Relaxed crystal structures

K2Nb3Se6 (Amm2), relaxed in r2SCAN+rVV10:
{"group": "Amm2", "cell": {"a": 16.402, "b": 10.599, "c": 6.12}, "sites": [["K", "4d", 0, 0.1664, 0], ["K", "4e", 0.5, 0.1668, 0.3336], ["Nb", "4c", 0.2486, 0, 0.8352], ["Nb", "8f", 0.2494, 0.1673, 0.3333], ["Se", "4c", 0.1495, 0, 0.1713], ["Se", "4c", 0.349, 0, 0.1649], ["Se", "8f", 0.1495, 0.1654, 0.6653], ["Se", "8f", 0.349, 0.1648, 0.6685]]}

Cu2Nb3Se6 (Cmc21), relaxed in r2SCAN+rVV10:
{"group": "Cmc2_1", "cell": {"a": 3.513, "b": 18.234, "c": 13.51}, "sites": [["Cu", "4a", 0, 0.054, 0], ["Cu", "4a", 0, 0.2802, 0.0772], ["Nb", "4a", 0, 0.0565, 0.7914], ["Nb", "4a", 0, 0.2783, 0.2859], ["Nb", "4a", 0, 0.3912, 0.7898], ["Se", "4a", 0, 0.0538, 0.1703], ["Se", "4a", 0, 0.0589, 0.4138], ["Se", "4a", 0, 0.278, 0.9062], ["Se", "4a", 0, 0.2828, 0.664], ["Se", "4a", 0, 0.3832, 0.4139], ["Se", "4a", 0, 0.3934, 0.1661]]}

PbNb12Se16 (P-1), relaxed in r2SCAN+rVV10:
{"group": "P-1", "cell": {"a": 6.978, "b": 10.015, "c": 10.605, "alpha": 118.2, "beta": 109.25, "gamma": 89.99}, "sites": [["Pb", "1a", 0, 0, 0], ["Nb", "2i", 0.0611, 0.8949, 0.3829], ["Nb", "2i", 0.0718, 0.5136, 0.895], ["Nb", "2i", 0.1392, 0.6191, 0.5132], ["Nb", "2i", 0.3743, 0.3826, 0.4879], ["Nb", "2i", 0.4288, 0.4885, 0.1067], ["Nb", "2i", 0.4274, 0.1067, 0.6199], ["Se", "2i", 0.0125, 0.3342, 0.2792], ["Se", "2i", 0.0994, 0.2774, 0.9433], ["Se", "2i", 0.2071, 0.9392, 0.6632], ["Se", "2i", 0.2062, 0.3347, 0.6656], ["Se", "2i", 0.2903, 0.6678, 0.3324], ["Se", "2i", 0.2953, 0.0545, 0.3345], ["Se", "2i", 0.4058, 0.7217, 0.0589], ["Se", "2i", 0.4877, 0.6633, 0.7241]]}

ZnNb12Se16 (P-1), relaxed in r2SCAN+rVV10:
{"group": "P-1", "cell": {"a": 6.943, "b": 10.035, "c": 10.619, "alpha": 118.2, "beta": 109.08, "gamma": 90}, "sites": [["Zn", "1a", 0, 0, 0], ["Nb", "2i", 0.1197, 0.1071, 0.4876], ["Nb", "2i", 0.1782, 0.6201, 0.1074], ["Nb", "2i", 0.1843, 0.5137, 0.6205], ["Nb", "2i", 0.3144, 0.4876, 0.3804], ["Nb", "2i", 0.3211, 0.3801, 0.8933], ["Nb", "2i", 0.3829, 0.893, 0.5136], ["Se", "2i", 0.0417, 0.667, 0.3335], ["Se", "2i", 0.045, 0.2786, 0.3386], ["Se", "2i", 0.1542, 0.3377, 0.0594], ["Se", "2i", 0.2349, 0.059, 0.7207], ["Se", "2i", 0.2637, 0.9401, 0.2785], ["Se", "2i", 0.3448, 0.6613, 0.9407], ["Se", "2i", 0.4566, 0.7208, 0.6618], ["Se", "2i", 0.4585, 0.3337, 0.6669]]}

TlNb6Se8 (P-3), relaxed in r2SCAN+rVV10:
{"group": "P-3", "cell": {"a": 10.109, "c": 3.473}, "sites": [["Tl", "1a", 0, 0, 0], ["Nb", "6g", 0.1048, 0.4872, 0.2485], ["Se", "2d", "1/3", "2/3", 0.7492], ["Se", "6g", 0.0603, 0.72, 0.2533]]}

NaNb6Se8 (P-3), relaxed in r2SCAN+rVV10:
{"group": "P-3", "cell": {"a": 10.019, "c": 3.499}, "sites": [["Na", "1a", 0, 0, 0], ["Nb", "6g", 0.1052, 0.488, 0.2493], ["Se", "2d", "1/3", "2/3", 0.7497], ["Se", "6g", 0.0579, 0.7223, 0.2514]]}

K2Nb3Se6 (Amm2), relaxed in r2SCAN:
{"group": "Amm2", "cell": {"a": 16.52, "b": 10.655, "c": 6.152}, "sites": [["K", "4d", 0, 0.1664, 0], ["K", "4e", 0.5, 0.1668, 0.3336], ["Nb", "4c", 0.2489, 0, 0.8348], ["Nb", "8f", 0.2495, 0.1672, 0.3333], ["Se", "4c", 0.1505, 0, 0.1704], ["Se", "4c", 0.3481, 0, 0.1652], ["Se", "8f", 0.1505, 0.1656, 0.6655], ["Se", "8f", 0.3482, 0.1652, 0.6681]]}
